Relaxed point defects in SiGaTe (R-3m)

Each is one defect in a periodic cell, named by the atoms that it adds and removes. Nearby atoms may have rearranged, and its site needn't be the most stable one. Unless it was free, the lattice is the bulk crystal's, which may come from another functional.

One interstitial Si atom (Ga16Si17Te16, charge +3, atomic moments summing to 0.6 μB), relaxed in r2SCAN+rVV10:
49
Lattice="1.9911 -10.346 0 -9.9554 -3.4487 0 0 -4.5982 -11.6235" pbc="T T T"
Si -3.974 -13.769 -11.465
Si -5.983 -17.241 -11.291
Si -7.96 -13.798 -11.304
Si -0.004 -13.804 -11.296
Si -5.971 -10.365 -11.285
Si -1.952 -10.376 -11.254
Si -3.972 -6.887 -11.275
Si -0.024 -6.919 -11.217
Ga -3.974 -13.805 -9.134
Ga -8.057 -13.724 -8.898
Ga 0.078 -13.724 -8.894
Ga -6.114 -10.372 -8.876
Ga -1.847 -10.34 -8.854
Ga -7.972 -7.074 -8.889
Ga -4.026 -7.052 -8.874
Ga -0.068 -6.924 -8.82
Te -5.952 -14.964 -7.737
Te -3.982 -11.546 -7.683
Te -4.012 -4.609 -7.669
Te -8.014 -11.515 -7.508
Te 0.051 -11.52 -7.482
Te -5.991 -8.119 -7.513
Te -2.029 -8.094 -7.502
Te -0.032 -4.618 -7.53
Si -4.023 -13.819 -6.196
Te -7.959 -13.762 -4.068
Te -5.97 -10.323 -4.091
Te -1.972 -10.342 -4.097
Te -7.975 -6.854 -4.114
Te -3.959 -6.874 -4.086
Te 0.037 -6.864 -4.108
Te -1.986 -3.433 -4.065
Te -5.946 -3.474 -3.529
Ga -7.953 -11.463 -2.77
Ga 0.004 -11.483 -2.764
Ga -5.982 -7.995 -2.825
Ga -1.926 -8.026 -2.831
Ga 0.025 -4.592 -2.786
Ga -3.97 -11.291 -2.719
Ga -8.153 -4.687 -2.671
Ga -3.763 -4.706 -2.646
Si -7.972 -11.495 -0.362
Si -5.997 -8.037 -0.427
Si -1.954 -8.038 -0.43
Si 0.005 -4.592 -0.368
Si -1.98 -1.152 -0.355
Si -3.98 -11.502 -0.346
Si -7.997 -4.616 -0.284
Si -3.954 -4.615 -0.254

One interstitial Si atom (Ga16Si17Te16, charge -1, atomic moments summing to 0.5 μB), loosely relaxed in r2SCAN+rVV10:
49
Lattice="1.9911 -10.346 0 -9.9554 -3.4487 0 0 -4.5982 -11.6235" pbc="T T T"
Si -4.03 -13.714 -11.409
Si -5.97 -10.338 -11.36
Si -3.966 -6.932 -11.423
Si -5.965 -17.206 -11.312
Si -7.966 -13.783 -11.346
Si 0.1 -13.764 -11.322
Si -1.965 -10.329 -11.306
Si 0.001 -6.881 -11.279
Ga -3.977 -6.861 -9.057
Ga -7.96 -13.829 -8.952
Ga -3.976 -13.768 -9.046
Ga -5.957 -10.352 -8.963
Ga 0.071 -13.778 -8.948
Ga -1.971 -10.318 -8.908
Ga -7.955 -6.881 -8.906
Ga -0.009 -6.882 -8.888
Si -1.951 -14.896 -8.546
Te -5.945 -14.903 -7.673
Te -7.943 -11.511 -7.675
Te -3.958 -11.51 -7.666
Te -5.92 -8.055 -7.706
Te 0.012 -11.504 -7.631
Te -2.025 -8.005 -7.646
Te 0.024 -4.588 -7.595
Te -4.605 -4.904 -6.231
Te -5.961 -10.296 -4.186
Te -7.981 -6.797 -4.179
Te -7.981 -13.762 -4.126
Te -1.963 -10.307 -4.074
Te 0.016 -6.839 -4.096
Te -1.99 -3.42 -4.109
Te -4.033 -13.676 -3.869
Te -3.917 -6.99 -3.945
Ga -7.915 -11.449 -2.865
Ga -6.069 -8.027 -2.856
Ga 0.024 -11.483 -2.789
Ga -8.036 -4.569 -2.756
Ga -3.946 -4.614 -2.799
Ga 0.024 -4.525 -2.812
Ga -3.996 -11.316 -2.737
Ga -1.874 -8.06 -2.702
Si -7.927 -11.46 -0.483
Si -6.027 -8.01 -0.493
Si -3.974 -11.441 -0.375
Si -7.979 -4.572 -0.373
Si -3.962 -4.627 -0.444
Si 0.013 -4.566 -0.414
Si -1.971 -1.126 -0.404
Si -1.943 -8.041 -0.336

One interstitial Si atom (Ga16Si17Te16, charge -3, atomic moments summing to 0.4 μB), loosely relaxed in r2SCAN+rVV10:
49
Lattice="1.9911 -10.346 0 -9.9554 -3.4487 0 0 -4.5982 -11.6235" pbc="T T T"
Si -5.942 -12.65 -11.446
Si -5.871 -17.175 -11.26
Si -1.963 -10.42 -11.264
Si 0.057 -6.91 -11.268
Si -7.987 -13.828 -11.198
Si 0.09 -13.828 -11.198
Si -5.948 -10.297 -11.193
Si -3.913 -6.951 -11.234
Si -2.772 -14.437 -10.246
Ga -4.777 -13.396 -9.374
Ga -2.004 -10.427 -8.864
Ga -7.941 -6.872 -8.852
Ga 0.017 -6.935 -8.869
Ga -8.013 -13.894 -8.799
Ga -0.066 -13.904 -8.786
Ga -5.949 -10.288 -8.795
Ga -3.961 -6.876 -8.813
Te -7.946 -11.538 -7.574
Te -1.952 -8.117 -7.579
Te 0.053 -4.643 -7.563
Te -5.997 -14.968 -7.499
Te -0.057 -11.577 -7.494
Te -3.989 -11.518 -7.549
Te -5.971 -8.004 -7.498
Te -3.929 -4.711 -7.361
Te -7.972 -6.824 -4.165
Te -3.875 -6.83 -4.184
Te -3.941 -13.808 -4.055
Te 0.067 -6.868 -4.061
Te -7.928 -13.73 -3.988
Te -5.927 -10.306 -4.043
Te -1.94 -10.33 -4.035
Te -1.952 -3.405 -3.993
Ga -7.907 -4.607 -2.762
Ga -3.943 -4.638 -2.762
Ga 0.097 -4.576 -2.781
Ga -3.945 -11.471 -2.719
Ga -7.895 -11.401 -2.73
Ga 0.046 -11.449 -2.706
Ga -2.026 -8.011 -2.696
Ga -5.935 -7.914 -2.569
Si -4.073 -9.052 -0.937
Si -3.931 -4.669 -0.353
Si 0.02 -4.626 -0.365
Si -7.881 -11.491 -0.332
Si -3.83 -11.438 -0.289
Si -1.915 -8.144 -0.257
Si -7.911 -4.553 -0.348
Si -1.942 -1.163 -0.313

One interstitial Te atom (Ga16Si16Te17, charge +2), loosely relaxed in r2SCAN+rVV10:
49
Lattice="1.9911 -10.346 0 -9.9554 -3.4487 0 0 -4.5982 -11.6235" pbc="T T T"
Si -3.978 -13.739 -11.405
Si -5.985 -17.257 -11.348
Si -7.969 -13.773 -11.346
Si 0.016 -13.787 -11.333
Si -5.975 -10.335 -11.278
Si -3.958 -6.898 -11.316
Si -1.93 -10.373 -11.193
Si -0.042 -6.924 -11.178
Ga -3.996 -13.66 -9.059
Ga -8.162 -13.64 -8.957
Ga -7.973 -7.059 -8.97
Ga 0.188 -13.662 -8.942
Ga -5.997 -10.336 -8.882
Ga -3.967 -7.033 -8.924
Ga -1.972 -10.371 -8.811
Ga -0.09 -6.933 -8.795
Te -6.06 -14.966 -7.946
Te -3.918 -4.591 -7.888
Te -4.011 -11.493 -7.585
Te -5.981 -8.031 -7.571
Te -0.001 -4.609 -7.553
Te -7.975 -11.469 -7.544
Te 0.035 -11.492 -7.5
Te -2.035 -8.093 -7.485
Te -4.048 -14.694 -5.861
Te -7.942 -13.754 -4.103
Te -5.953 -10.29 -4.108
Te -1.962 -10.323 -4.102
Te -8.009 -6.86 -4.128
Te -3.931 -6.88 -4.071
Te 0.02 -6.851 -4.118
Te -2.007 -3.408 -4.094
Te -5.965 -3.471 -3.243
Ga 0.021 -11.463 -2.779
Ga -7.944 -11.443 -2.815
Ga -5.988 -7.968 -2.825
Ga -1.917 -8.026 -2.798
Ga -0.008 -4.585 -2.787
Ga -3.962 -11.22 -2.714
Ga -8.239 -4.741 -2.627
Ga -3.701 -4.724 -2.61
Si -7.959 -11.475 -0.414
Si -5.987 -8.006 -0.428
Si -1.959 -8.021 -0.404
Si -0.015 -4.576 -0.374
Si -1.968 -1.145 -0.367
Si -3.975 -11.472 -0.334
Si -8.03 -4.641 -0.28
Si -3.918 -4.632 -0.252

One interstitial Te atom (Ga16Si16Te17, charge +4), loosely relaxed in r2SCAN+rVV10:
49
Lattice="1.9911 -10.346 0 -9.9554 -3.4487 0 0 -4.5982 -11.6235" pbc="T T T"
Si -7.963 -13.814 -11.308
Si -4.005 -13.798 -11.316
Si 0.038 -13.792 -11.305
Si -5.976 -10.362 -11.275
Si -1.983 -10.354 -11.348
Si -3.986 -6.858 -11.289
Si -5.99 -17.242 -11.233
Si 0.014 -6.902 -11.242
Ga -1.964 -10.37 -8.955
Ga -4.033 -13.874 -8.936
Ga 0.086 -13.869 -8.924
Ga -7.792 -13.71 -8.906
Ga -6.171 -10.259 -8.875
Ga -4.004 -7.116 -8.898
Ga -8.02 -6.923 -8.829
Ga -0.004 -6.926 -8.831
Te -4 -11.523 -7.71
Te 0.054 -11.526 -7.697
Te -3.969 -4.66 -7.697
Te -1.998 -8.125 -7.575
Te -5.958 -14.974 -7.524
Te -7.973 -11.529 -7.495
Te -5.996 -8.057 -7.514
Te -0.011 -4.651 -7.501
Te -1.989 -12.644 -5.815
Te -7.981 -13.772 -4.105
Te -5.961 -10.296 -4.128
Te -7.951 -6.864 -4.134
Te 0.031 -6.884 -4.112
Te -3.972 -6.821 -4.054
Te -4.03 -13.764 -3.93
Te -2.005 -10.285 -3.93
Te -1.969 -3.416 -3.919
Ga -7.904 -11.478 -2.796
Ga -5.965 -8.021 -2.797
Ga 0.202 -4.681 -2.751
Ga -4.068 -11.422 -2.701
Ga 0.049 -11.415 -2.688
Ga -1.963 -7.828 -2.732
Ga -8.132 -4.684 -2.725
Ga -4.001 -4.574 -2.673
Si -7.944 -11.497 -0.393
Si -5.983 -8.04 -0.386
Si 0.005 -4.58 -0.352
Si -4.017 -11.496 -0.321
Si -1.984 -8.086 -0.34
Si -7.962 -4.578 -0.321
Si -3.987 -4.591 -0.28
Si -1.966 -1.145 -0.309

One interstitial Te atom (Ga16Si16Te17, charge -2), loosely relaxed in r2SCAN+rVV10:
49
Lattice="1.9911 -10.346 0 -9.9554 -3.4487 0 0 -4.5982 -11.6235" pbc="T T T"
Si -5.904 -17.167 -11.31
Si -1.993 -10.407 -11.302
Si 0.045 -6.905 -11.317
Si -7.968 -13.831 -11.196
Si 0.042 -13.808 -11.208
Si -5.932 -10.294 -11.212
Si -3.941 -6.882 -11.221
Te -2.997 -14.282 -9.643
Ga -5.275 -13.104 -9.122
Ga -2.09 -10.545 -8.892
Ga 0.004 -6.927 -8.929
Ga -7.882 -6.751 -8.891
Ga -8.043 -13.899 -8.78
Ga -0.047 -13.926 -8.764
Ga -5.966 -10.238 -8.796
Ga -3.918 -6.827 -8.776
Te -1.911 -8.191 -7.677
Te 0.147 -4.635 -7.666
Te -7.978 -11.507 -7.61
Te -0.104 -11.599 -7.535
Te -5.963 -7.928 -7.547
Te -4.059 -11.333 -7.351
Te -6.155 -15.021 -7.315
Te -3.562 -4.894 -7.016
Te -3.915 -13.901 -4.197
Te 0.165 -6.828 -4.234
Te -1.881 -10.358 -4.131
Te -7.914 -6.863 -4.074
Te -7.911 -13.755 -4.012
Te -5.913 -10.316 -4.027
Te -3.913 -6.937 -3.984
Te -1.896 -3.428 -4.009
Ga -3.887 -11.605 -2.934
Ga -1.771 -8.01 -2.907
Ga -7.917 -11.435 -2.756
Ga -7.873 -4.576 -2.759
Ga -3.922 -4.598 -2.769
Ga 0.103 -4.623 -2.761
Ga 0.057 -11.472 -2.728
Ga -5.978 -8.023 -2.595
Si -3.896 -11.566 -0.574
Si -1.848 -8.045 -0.548
Si -7.94 -11.49 -0.362
Si -3.894 -9.201 -0.4
Si -7.911 -4.554 -0.353
Si -3.95 -4.584 -0.363
Si 0.02 -4.635 -0.351
Si -1.959 -1.142 -0.346
Si -5.981 -8.027 -0.146

One interstitial Te atom (Ga16Si16Te17, charge -4), loosely relaxed in r2SCAN+rVV10:
49
Lattice="1.9911 -10.346 0 -9.9554 -3.4487 0 0 -4.5982 -11.6235" pbc="T T T"
Si -7.714 -13.634 -11.51
Si -3.948 -13.763 -11.306
Si -5.937 -10.304 -11.319
Si -3.995 -6.931 -11.278
Si -0.007 -6.883 -11.294
Si -6.015 -17.239 -11.196
Si -1.873 -10.37 -11.12
Te 0.562 -12.131 -9.46
Ga -1.998 -4.658 -9.529
Ga -7.718 -13.615 -9.13
Ga -3.982 -13.766 -8.912
Ga -6.131 -10.374 -8.927
Ga -4.041 -6.805 -8.865
Ga -0.281 -6.66 -8.91
Ga -8.108 -6.926 -8.784
Ga -1.923 -10.386 -8.664
Te -8.143 -11.507 -7.697
Te -5.96 -14.904 -7.6
Te -4.142 -11.464 -7.632
Te -6.024 -8.075 -7.611
Te -3.981 -4.489 -7.619
Te -2.1 -7.992 -7.528
Te 0.06 -4.61 -7.27
Te -0.455 -11.46 -6.757
Te -3.96 -6.747 -4.243
Te -5.972 -10.268 -4.105
Te -1.964 -3.499 -4.146
Te -7.958 -13.724 -4.048
Te -3.962 -13.726 -4.016
Te -2.077 -10.251 -3.981
Te 0.025 -6.869 -3.976
Te -7.972 -6.82 -4.017
Ga -0.021 -11.521 -2.87
Ga -5.851 -7.933 -2.889
Ga -4.06 -11.425 -2.693
Ga -2.067 -7.925 -2.733
Ga -3.928 -4.56 -2.726
Ga -0.015 -4.55 -2.694
Ga -7.968 -4.505 -2.723
Ga -7.919 -11.451 -2.625
Si -5.813 -7.911 -0.52
Si -2.054 -1.319 -0.516
Si -1.979 -8.034 -0.368
Si -4.036 -11.498 -0.301
Si -7.975 -4.551 -0.342
Si -3.917 -4.604 -0.305
Si 0.074 -4.577 -0.293
Si -7.992 -11.419 -0.218
Si -0.014 -9.347 -0.233

One interstitial Te atom (Ga16Si16Te17, charge +1, atomic moments summing to 0.6 μB), loosely relaxed in r2SCAN+rVV10:
49
Lattice="1.9911 -10.346 0 -9.9554 -3.4487 0 0 -4.5982 -11.6235" pbc="T T T"
Si -5.989 -17.254 -11.362
Si -7.987 -13.77 -11.375
Si 0.037 -13.781 -11.363
Si -3.978 -13.729 -11.337
Si -5.977 -10.337 -11.3
Si -3.959 -6.904 -11.325
Si -1.924 -10.386 -11.182
Si -0.055 -6.937 -11.184
Ga -8.106 -13.715 -8.989
Ga -3.991 -13.691 -8.989
Ga 0.136 -13.726 -8.984
Ga -7.983 -7.014 -8.986
Ga -5.983 -10.336 -8.903
Ga -3.965 -6.979 -8.937
Ga -1.96 -10.391 -8.807
Ga -0.08 -6.954 -8.803
Te -6.05 -14.968 -7.913
Te -3.91 -4.581 -7.858
Te -7.962 -11.504 -7.591
Te -4.01 -11.478 -7.582
Te -5.983 -8.025 -7.614
Te 0.005 -4.618 -7.594
Te 0.049 -11.529 -7.539
Te -2.041 -8.098 -7.51
Te -4.075 -14.542 -5.6
Te -7.927 -13.762 -4.141
Te -5.942 -10.284 -4.136
Te -1.964 -10.323 -4.102
Te -8.014 -6.875 -4.122
Te -3.945 -6.874 -4.092
Te 0.008 -6.857 -4.125
Te -2.022 -3.405 -4.135
Te -5.956 -3.432 -3.054
Ga -7.933 -11.45 -2.85
Ga 0.034 -11.466 -2.801
Ga -5.984 -7.972 -2.821
Ga -1.945 -8.019 -2.799
Ga -0.03 -4.583 -2.804
Ga -3.967 -11.162 -2.68
Ga -8.261 -4.754 -2.625
Ga -3.66 -4.742 -2.608
Si -7.954 -11.47 -0.46
Si -5.986 -8.017 -0.426
Si -1.963 -8.03 -0.402
Si -0.036 -4.583 -0.403
Si -1.968 -1.146 -0.389
Si -3.978 -11.446 -0.311
Si -8.049 -4.648 -0.279
Si -3.9 -4.645 -0.253

One interstitial Te atom (Ga16Si16Te17, charge +3, atomic moments summing to 0.6 μB), relaxed in r2SCAN+rVV10:
49
Lattice="1.9911 -10.346 0 -9.9554 -3.4487 0 0 -4.5982 -11.6235" pbc="T T T"
Si -7.947 -13.822 -11.264
Si -4.008 -13.795 -11.318
Si 0.036 -13.795 -11.297
Si -1.98 -10.353 -11.335
Si -6.006 -10.345 -11.327
Si -3.987 -6.861 -11.287
Si -5.99 -17.244 -11.238
Si 0.019 -6.904 -11.233
Ga -6.178 -10.271 -8.95
Ga 0.074 -13.857 -8.916
Ga -4.066 -13.823 -8.94
Ga -7.795 -13.725 -8.866
Ga -2.03 -10.363 -8.947
Ga -4.027 -7.091 -8.894
Ga -8.022 -6.918 -8.833
Ga -0.019 -6.913 -8.829
Te -4.114 -11.462 -7.775
Te 0.008 -11.514 -7.688
Te -4 -4.622 -7.704
Te -2.02 -8.106 -7.577
Te -5.953 -14.976 -7.504
Te -7.989 -11.511 -7.514
Te -6.016 -8.071 -7.541
Te -0.016 -4.638 -7.5
Te -1.991 -12.645 -5.816
Te -7.985 -13.77 -4.126
Te -5.95 -10.306 -4.124
Te -7.938 -6.883 -4.116
Te 0.051 -6.875 -4.081
Te -3.954 -6.832 -4.048
Te -3.989 -13.777 -3.942
Te -1.967 -10.325 -3.924
Te -1.855 -3.476 -3.856
Ga -7.899 -11.484 -2.794
Ga -5.952 -8.028 -2.798
Ga -8.13 -4.67 -2.763
Ga 0.088 -11.466 -2.682
Ga -4.049 -11.438 -2.711
Ga -1.945 -7.853 -2.738
Ga 0.206 -4.669 -2.678
Ga -3.939 -4.571 -2.68
Si -7.944 -11.497 -0.389
Si -5.988 -8.04 -0.395
Si -7.977 -4.572 -0.365
Si -4.016 -11.495 -0.33
Si -1.983 -8.084 -0.343
Si -3.988 -4.593 -0.293
Si 0.037 -4.599 -0.3
Si -1.962 -1.149 -0.305

One interstitial Te atom (Ga16Si16Te17, charge -1, atomic moments summing to 0.6 μB), loosely relaxed in r2SCAN+rVV10:
49
Lattice="1.9911 -10.346 0 -9.9554 -3.4487 0 0 -4.5982 -11.6235" pbc="T T T"
Si -5.931 -12.654 -11.524
Si -5.917 -17.189 -11.324
Si -2.002 -10.414 -11.306
Si -3.952 -6.872 -11.251
Si 0.034 -6.91 -11.321
Si -7.991 -13.85 -11.2
Si 0.053 -13.814 -11.25
Si -5.935 -10.274 -11.206
Te -2.886 -14.146 -9.623
Ga -5.224 -13.104 -9.044
Ga -2.105 -10.558 -8.897
Ga -0.003 -6.927 -8.935
Ga -7.898 -6.763 -8.913
Ga -8.111 -13.916 -8.787
Ga 0.005 -13.91 -8.797
Ga -5.997 -10.186 -8.792
Ga -3.937 -6.86 -8.808
Te -1.927 -8.185 -7.691
Te 0.148 -4.642 -7.653
Te -7.984 -11.519 -7.627
Te -0.135 -11.615 -7.517
Te -5.984 -7.9 -7.533
Te -6.161 -15.007 -7.368
Te -4.097 -11.298 -7.346
Te -3.662 -4.869 -7.08
Te -3.913 -13.893 -4.193
Te -1.891 -10.357 -4.151
Te 0.166 -6.843 -4.23
Te -7.895 -13.775 -4.031
Te -5.913 -10.297 -4.035
Te -3.895 -6.901 -4.032
Te -1.883 -3.427 -4.023
Te -7.844 -6.916 -3.94
Ga -3.898 -11.593 -2.961
Ga -1.788 -8.007 -2.946
Ga -7.901 -11.455 -2.783
Ga 0.06 -11.463 -2.752
Ga -7.869 -4.578 -2.752
Ga -3.908 -4.581 -2.777
Ga 0.088 -4.642 -2.75
Ga -5.828 -8.062 -2.507
Si -3.922 -11.589 -0.598
Si -1.868 -8.045 -0.573
Si -7.934 -11.498 -0.391
Si -3.902 -9.234 -0.363
Si -7.926 -4.567 -0.356
Si -3.951 -4.579 -0.368
Si -1.962 -1.147 -0.369
Si 0.005 -4.638 -0.348

One interstitial Te atom (Ga16Si16Te17, charge -3, atomic moments summing to 0.3 μB), loosely relaxed in r2SCAN+rVV10:
49
Lattice="1.9911 -10.346 0 -9.9554 -3.4487 0 0 -4.5982 -11.6235" pbc="T T T"
Si -7.789 -13.693 -11.469
Si -3.954 -13.764 -11.313
Si -5.949 -10.315 -11.325
Si -3.969 -6.874 -11.287
Si -0.001 -6.871 -11.281
Si -6.008 -17.235 -11.219
Si -1.921 -10.34 -11.136
Ga -1.991 -4.714 -9.419
Te 0.432 -12.2 -9.316
Ga -7.757 -13.715 -9.093
Ga -3.974 -13.784 -8.914
Ga -6.12 -10.381 -8.935
Ga -4.044 -6.783 -8.87
Ga -0.203 -6.747 -8.878
Ga -8.109 -6.934 -8.806
Ga -1.979 -10.341 -8.681
Te -8.104 -11.558 -7.688
Te -5.957 -14.933 -7.598
Te -4.133 -11.483 -7.637
Te -6.025 -8.081 -7.642
Te -2.12 -7.964 -7.524
Te -4.023 -4.5 -7.549
Te 0.073 -4.651 -7.291
Te -0.439 -11.311 -6.744
Te -5.944 -10.266 -4.155
Te -3.965 -6.758 -4.211
Te -7.927 -13.726 -4.089
Te -1.956 -3.483 -4.127
Te -3.953 -13.729 -4.031
Te -2.055 -10.25 -3.977
Te 0.029 -6.853 -4.009
Te -7.966 -6.822 -4.022
Ga 0.017 -11.502 -2.875
Ga -5.868 -7.955 -2.876
Ga -2.045 -7.908 -2.755
Ga -7.891 -11.436 -2.739
Ga -4.052 -11.436 -2.718
Ga -3.928 -4.55 -2.728
Ga -7.957 -4.506 -2.734
Ga -0.001 -4.546 -2.699
Si -5.863 -7.955 -0.503
Si -2.004 -1.232 -0.516
Si -7.957 -11.442 -0.356
Si -1.99 -8.001 -0.389
Si -7.97 -4.558 -0.352
Si -4.022 -11.484 -0.322
Si -3.933 -4.572 -0.313
Si 0.042 -4.578 -0.299
Si -0.003 -9.26 -0.086

Ga in place of one Te atom (Ga17Si16Te15, charge +1), relaxed in r2SCAN+rVV10:
48
Lattice="1.9911 -10.346 0 -9.9554 -3.4487 0 0 -4.5982 -11.6235" pbc="T T T"
Si -5.982 -17.281 -11.298
Si -7.975 -13.797 -11.251
Si -5.973 -10.351 -11.265
Si -3.988 -6.894 -11.258
Si 0.013 -6.863 -11.299
Si -4.018 -13.796 -11.244
Si -0.066 -13.767 -11.242
Si -2.015 -10.321 -11.238
Ga -7.982 -13.894 -8.859
Ga -5.92 -10.41 -8.864
Ga -7.756 -7.081 -8.904
Ga 0.223 -7.015 -8.899
Ga -3.924 -6.88 -8.864
Ga -4.024 -13.858 -8.843
Ga -0.115 -13.769 -8.816
Ga -1.983 -10.316 -8.836
Ga -0.094 -4.558 -8.201
Te -6.046 -15.138 -7.554
Te -7.869 -11.585 -7.511
Te -3.958 -11.538 -7.525
Te -0.038 -11.476 -7.516
Te -5.859 -8.134 -7.511
Te -1.883 -7.922 -7.539
Te -4.049 -4.625 -7.516
Te -3.977 -13.769 -4.079
Te -7.985 -6.902 -4.09
Te -4.005 -6.863 -4.069
Te -7.978 -13.762 -4.047
Te -5.988 -10.335 -4.021
Te -2.008 -10.308 -4.018
Te -0.008 -6.867 -3.993
Te -1.984 -3.422 -4.048
Ga -3.989 -11.495 -2.752
Ga -5.981 -8.022 -2.765
Ga -7.953 -4.594 -2.818
Ga -3.984 -4.574 -2.765
Ga -7.965 -11.487 -2.714
Ga 0.004 -11.466 -2.746
Ga -2.035 -8.007 -2.741
Ga 0.003 -4.555 -2.734
Si -5.991 -8.046 -0.361
Si -2.044 -8.018 -0.352
Si -7.947 -4.614 -0.422
Si -3.994 -4.585 -0.361
Si -7.997 -11.505 -0.316
Si -3.989 -11.489 -0.345
Si -0.012 -4.594 -0.327
Si -2.008 -1.118 -0.339

Ga in place of one Te atom (Ga17Si16Te15, charge +3), relaxed in r2SCAN+rVV10:
48
Lattice="1.9911 -10.346 0 -9.9554 -3.4487 0 0 -4.5982 -11.6235" pbc="T T T"
Si -6 -17.272 -11.386
Si -0.008 -13.818 -11.431
Si -7.954 -13.796 -11.269
Si -3.996 -13.815 -11.274
Si -5.965 -10.368 -11.3
Si -4.013 -6.927 -11.304
Si -0.013 -6.833 -11.327
Si -2.016 -10.354 -11.241
Ga -0.335 -13.681 -9.069
Ga -7.717 -6.814 -9.023
Ga -7.965 -13.864 -8.876
Ga -3.99 -13.825 -8.863
Ga -5.984 -10.404 -8.894
Ga -0.023 -7.134 -8.95
Ga -3.992 -6.953 -8.895
Ga -2.05 -10.414 -8.833
Te 0.025 -11.596 -7.562
Te -7.992 -11.514 -7.557
Te -6.027 -8.112 -7.553
Te -6.006 -15.051 -7.528
Te -4.022 -11.557 -7.514
Te -1.995 -8.055 -7.519
Te -3.945 -4.677 -7.544
Ga 0.103 -4.637 -6.158
Te -7.969 -13.76 -4.123
Te -3.963 -13.779 -4.114
Te -5.954 -10.339 -4.128
Te -1.995 -10.319 -4.109
Te -4.019 -6.888 -4.139
Te -1.947 -3.465 -4.067
Te -7.999 -6.912 -4.016
Te -0.011 -6.827 -3.977
Ga -7.899 -11.478 -2.815
Ga -3.967 -11.492 -2.812
Ga 0.008 -11.453 -2.839
Ga -5.935 -8.089 -2.79
Ga -2.075 -8.04 -2.804
Ga -4.002 -4.627 -2.804
Ga -7.962 -4.529 -2.829
Ga -0.008 -4.549 -2.631
Si -7.975 -11.478 -0.415
Si -3.991 -11.497 -0.4
Si -5.976 -8.058 -0.382
Si -2.034 -8.033 -0.395
Si -7.946 -4.625 -0.422
Si -3.984 -4.612 -0.392
Si -2.035 -1.183 -0.427
Si -0.014 -4.591 -0.242

Ga in place of one Te atom (Ga17Si16Te15, charge -1), relaxed in r2SCAN+rVV10:
48
Lattice="1.9911 -10.346 0 -9.9554 -3.4487 0 0 -4.5982 -11.6235" pbc="T T T"
Si -7.964 -13.809 -11.252
Si -3.98 -13.796 -11.266
Si -1.994 -10.355 -11.264
Si -3.972 -6.895 -11.252
Si -5.934 -17.233 -11.23
Si -0.031 -13.783 -11.246
Si -5.974 -10.347 -11.246
Si 0.002 -6.921 -11.199
Ga -4.001 -13.827 -8.864
Ga -2.003 -10.37 -8.862
Ga -7.961 -13.847 -8.848
Ga 0.015 -13.838 -8.814
Ga -5.992 -10.365 -8.842
Ga -7.983 -6.94 -8.809
Ga -3.967 -6.924 -8.846
Ga -0.005 -6.904 -8.749
Ga 0.002 -4.622 -8.198
Te -5.958 -14.976 -7.561
Te -7.946 -11.564 -7.555
Te -3.98 -11.532 -7.578
Te -0.021 -11.509 -7.571
Te -5.947 -8.072 -7.562
Te -4.012 -4.622 -7.571
Te -1.999 -8.104 -7.547
Te -1.967 -10.33 -4.083
Te -7.981 -6.877 -4.053
Te -4 -6.865 -4.092
Te 0.007 -6.877 -4.065
Te -1.978 -3.433 -4.066
Te -7.962 -13.774 -4.043
Te -3.993 -13.775 -4.041
Te -5.969 -10.326 -4.049
Ga -3.947 -11.465 -2.764
Ga -5.968 -8.024 -2.761
Ga -2.008 -8.026 -2.792
Ga -3.973 -4.58 -2.767
Ga -7.954 -11.479 -2.733
Ga 0.015 -11.48 -2.737
Ga -7.969 -4.58 -2.72
Ga 0.004 -4.594 -2.742
Si -3.97 -11.491 -0.376
Si -5.976 -8.046 -0.357
Si -2.003 -8.043 -0.4
Si -3.983 -4.596 -0.361
Si -0.001 -4.598 -0.35
Si -7.961 -11.512 -0.338
Si -7.974 -4.595 -0.321
Si -1.978 -1.146 -0.335

Ga in place of one Te atom (Ga17Si16Te15, charge -3), loosely relaxed in r2SCAN+rVV10:
48
Lattice="1.9911 -10.346 0 -9.9554 -3.4487 0 0 -4.5982 -11.6235" pbc="T T T"
Si -7.976 -13.811 -11.273
Si -3.978 -13.794 -11.299
Si -1.983 -10.361 -11.288
Si -5.989 -10.341 -11.272
Si -3.974 -6.895 -11.268
Si -6.007 -17.239 -11.2
Si 0.027 -13.813 -11.17
Si -0.008 -6.906 -11.224
Ga -3.986 -13.859 -8.901
Ga -7.967 -13.815 -8.864
Ga -1.957 -10.37 -8.888
Ga -6.003 -10.346 -8.868
Ga -3.985 -6.931 -8.864
Ga 0.458 -14.083 -8.752
Ga -8.422 -7.148 -8.761
Ga -0.032 -6.472 -8.796
Te -7.996 -11.507 -7.66
Te -1.963 -8.077 -7.658
Te -6.004 -8.043 -7.656
Te -3.941 -4.599 -7.677
Te -5.966 -14.994 -7.648
Te 0.005 -11.563 -7.648
Te -3.98 -11.532 -7.65
Ga 0.033 -4.708 -7.043
Te -0.004 -6.869 -4.186
Te -7.964 -13.77 -4.075
Te -3.978 -13.762 -4.069
Te -5.973 -10.325 -4.055
Te -1.984 -10.326 -4.087
Te -7.957 -6.857 -4.095
Te -3.979 -6.886 -4.057
Te -1.999 -3.422 -4.091
Ga -7.999 -11.463 -2.766
Ga 0.008 -11.474 -2.753
Ga -5.983 -8.017 -2.761
Ga -1.929 -8.024 -2.768
Ga -3.971 -4.58 -2.762
Ga 0.012 -4.597 -2.801
Ga -3.968 -11.468 -2.742
Ga -7.957 -4.57 -2.745
Si -7.979 -11.51 -0.376
Si -1.944 -8.073 -0.355
Si -5.99 -8.045 -0.371
Si -7.993 -4.582 -0.359
Si -3.985 -4.599 -0.37
Si -0.001 -4.587 -0.391
Si -1.98 -1.138 -0.367
Si -4.005 -11.511 -0.35
